Relaxed surfaces of PdCu2Co12 (C2/m)

Miller indices refer to the conventional cell with roughly a = 4.3 Å, b = 7.5 Å, c = 20.6 Å, beta = 94.0°. A slab's termination, or an adsorbate's site, needn't be the most stable one. Unless it was free, the lattice is the bulk crystal's, which may come from another functional.

A (001) slab (24 Co, 4 Cu and 2 Pd atoms, net moment 44.9 μB), relaxed in r2SCAN:
30
Lattice="4.3392 0 0 2.1696 3.76 0 0 0 32.668" pbc="T T F"
Pd 3.567 0 7.082
Cu 1.397 1.254 7.227
Cu 3.567 2.506 7.227
Co 2.136 0 9.303
Co 4.278 1.238 9.302
Co 2.109 2.522 9.302
Co 0.674 0 11.279
Co 2.838 1.257 11.279
Co 5.007 2.503 11.279
Co 3.56 0 13.308
Co 1.391 1.253 13.307
Co 3.56 2.507 13.307
Co 2.112 0 15.323
Co 4.281 1.253 15.323
Co 2.111 2.507 15.323
Co 0.662 0 17.345
Co 2.832 1.253 17.345
Co 5.002 2.507 17.345
Co 3.553 0 19.36
Co 1.384 1.253 19.361
Co 3.553 2.507 19.361
Co 2.1 0 21.389
Co 4.276 1.257 21.389
Co 2.106 2.503 21.389
Co 0.638 0 23.365
Co 2.835 1.238 23.366
Co 5.005 2.522 23.366
Cu 1.377 1.254 25.441
Cu 3.547 2.506 25.441
Pd 3.547 0 25.586

A (001) slab with H added as an adsorbate (72 Co, 12 Cu, 1 H and 6 Pd atoms, net moment 132.5 μB), relaxed in r2SCAN with the first 45 atoms held:
91
Lattice="6.5089 3.76 0 -6.5089 3.76 0 0 0 32.668" pbc="T T F"
Pd -2.942 3.76 5.832
Pd 1.397 3.76 5.832
Pd 5.736 3.76 5.832
Cu 1.397 1.254 5.977
Cu -0.772 2.506 5.977
Cu 3.567 2.506 5.977
Cu -0.772 5.014 5.977
Cu 3.567 5.014 5.977
Cu 1.397 6.266 5.977
Co -0.061 1.238 8.052
Co -2.23 2.522 8.052
Co 2.109 2.522 8.052
Co -4.373 3.76 8.053
Co -0.034 3.76 8.053
Co 4.306 3.76 8.053
Co -2.23 4.998 8.052
Co 2.109 4.998 8.052
Co -0.061 6.283 8.052
Co -1.502 1.257 10.029
Co -3.671 2.503 10.029
Co 0.668 2.503 10.029
Co -5.835 3.76 10.029
Co -1.496 3.76 10.029
Co 2.844 3.76 10.029
Co -3.671 5.017 10.029
Co 0.668 5.017 10.029
Co -1.502 6.263 10.029
Co 1.391 1.253 12.057
Co -0.779 2.507 12.057
Co 3.56 2.507 12.057
Co -2.949 3.76 12.058
Co 1.391 3.76 12.058
Co 5.73 3.76 12.058
Co -0.779 5.013 12.057
Co 3.56 5.013 12.057
Co 1.391 6.267 12.057
Co -0.058 1.253 14.073
Co -2.228 2.507 14.073
Co 2.111 2.507 14.073
Co -4.397 3.76 14.073
Co -0.058 3.76 14.073
Co 4.282 3.76 14.073
Co -2.228 5.013 14.073
Co 2.111 5.013 14.073
Co -0.058 6.267 14.073
Co -1.509 1.255 16.093
Co -3.679 2.508 16.093
Co 0.66 2.509 16.095
Co -5.849 3.762 16.093
Co -1.51 3.761 16.093
Co 2.83 3.761 16.093
Co -3.679 5.014 16.093
Co 0.66 5.015 16.093
Co -1.509 6.269 16.094
Co 1.38 1.256 18.109
Co -0.79 2.51 18.109
Co 3.547 2.51 18.109
Co -2.96 3.763 18.108
Co 1.38 3.764 18.107
Co 5.719 3.764 18.109
Co -0.789 5.015 18.109
Co 3.549 5.016 18.109
Co 1.379 6.269 18.109
Co -0.069 1.259 20.138
Co -2.241 2.508 20.135
Co 2.099 2.509 20.141
Co -4.412 3.762 20.135
Co -0.072 3.762 20.141
Co 4.265 3.762 20.136
Co -2.238 5.021 20.132
Co 2.101 5.02 20.138
Co -0.071 6.266 20.136
Co -1.525 1.242 22.114
Co -3.675 2.535 22.104
Co 0.656 2.52 22.123
Co -5.869 3.751 22.114
Co -1.529 3.764 22.103
Co 2.812 3.779 22.121
Co -3.684 5.009 22.103
Co 0.668 5.018 22.121
Co -1.514 6.279 22.108
Cu 1.363 1.24 24.187
Cu -0.809 2.494 24.187
Cu 3.536 2.501 24.177
Cu -0.804 5.009 24.177
Pd 1.352 3.73 24.317
Pd 5.703 3.75 24.3
Cu 3.526 5.007 24.252
Cu 1.37 6.252 24.252
Pd -2.969 3.763 24.363
H -3.728 2.445 25.297

A (001) slab with S added as an adsorbate (72 Co, 12 Cu, 6 Pd and 1 S atoms, net moment 132.8 μB), relaxed in r2SCAN with the first 45 atoms held:
91
Lattice="6.5089 3.76 0 -6.5089 3.76 0 0 0 32.668" pbc="T T F"
Pd -2.942 3.76 5.832
Pd 1.397 3.76 5.832
Pd 5.736 3.76 5.832
Cu 1.397 1.254 5.977
Cu -0.772 2.506 5.977
Cu 3.567 2.506 5.977
Cu -0.772 5.014 5.977
Cu 3.567 5.014 5.977
Cu 1.397 6.266 5.977
Co -0.061 1.238 8.052
Co -2.23 2.522 8.052
Co 2.109 2.522 8.052
Co -4.373 3.76 8.053
Co -0.034 3.76 8.053
Co 4.306 3.76 8.053
Co -2.23 4.998 8.052
Co 2.109 4.998 8.052
Co -0.061 6.283 8.052
Co -1.502 1.257 10.029
Co -3.671 2.503 10.029
Co 0.668 2.503 10.029
Co -5.835 3.76 10.029
Co -1.496 3.76 10.029
Co 2.844 3.76 10.029
Co -3.671 5.017 10.029
Co 0.668 5.017 10.029
Co -1.502 6.263 10.029
Co 1.391 1.253 12.057
Co -0.779 2.507 12.057
Co 3.56 2.507 12.057
Co -2.949 3.76 12.058
Co 1.391 3.76 12.058
Co 5.73 3.76 12.058
Co -0.779 5.013 12.057
Co 3.56 5.013 12.057
Co 1.391 6.267 12.057
Co -0.058 1.253 14.073
Co -2.228 2.507 14.073
Co 2.111 2.507 14.073
Co -4.397 3.76 14.073
Co -0.058 3.76 14.073
Co 4.282 3.76 14.073
Co -2.228 5.013 14.073
Co 2.111 5.013 14.073
Co -0.058 6.267 14.073
Co -1.506 1.252 16.094
Co -3.676 2.507 16.095
Co 0.664 2.507 16.096
Co -5.845 3.76 16.094
Co -1.506 3.76 16.096
Co 2.834 3.76 16.096
Co -3.676 5.013 16.095
Co 0.664 5.013 16.096
Co -1.506 6.268 16.094
Co 1.386 1.253 18.112
Co -0.785 2.505 18.11
Co 3.557 2.505 18.113
Co -2.952 3.76 18.114
Co 1.386 3.76 18.112
Co 5.726 3.76 18.111
Co -0.785 5.015 18.11
Co 3.557 5.015 18.113
Co 1.386 6.267 18.112
Co -0.062 1.255 20.14
Co -2.23 2.503 20.147
Co 2.111 2.503 20.14
Co -4.401 3.76 20.146
Co -0.072 3.76 20.133
Co 4.275 3.76 20.141
Co -2.23 5.017 20.147
Co 2.111 5.017 20.14
Co -0.062 6.265 20.14
Co -1.491 1.234 22.124
Co -3.67 2.532 22.127
Co 0.677 2.519 22.11
Co -5.881 3.76 22.105
Co -1.529 3.76 22.133
Co 2.82 3.76 22.12
Co -3.67 4.988 22.127
Co 0.677 5.001 22.11
Co -1.491 6.286 22.124
Cu 1.389 1.32 24.173
Cu -0.802 2.52 24.167
Cu 3.592 2.526 24.173
Cu -0.802 5 24.167
Cu 3.592 4.994 24.173
Cu 1.389 6.2 24.173
Pd 1.39 3.76 24.31
Pd -2.97 3.76 24.453
Pd 5.769 3.76 24.454
S -5.07 3.76 25.906
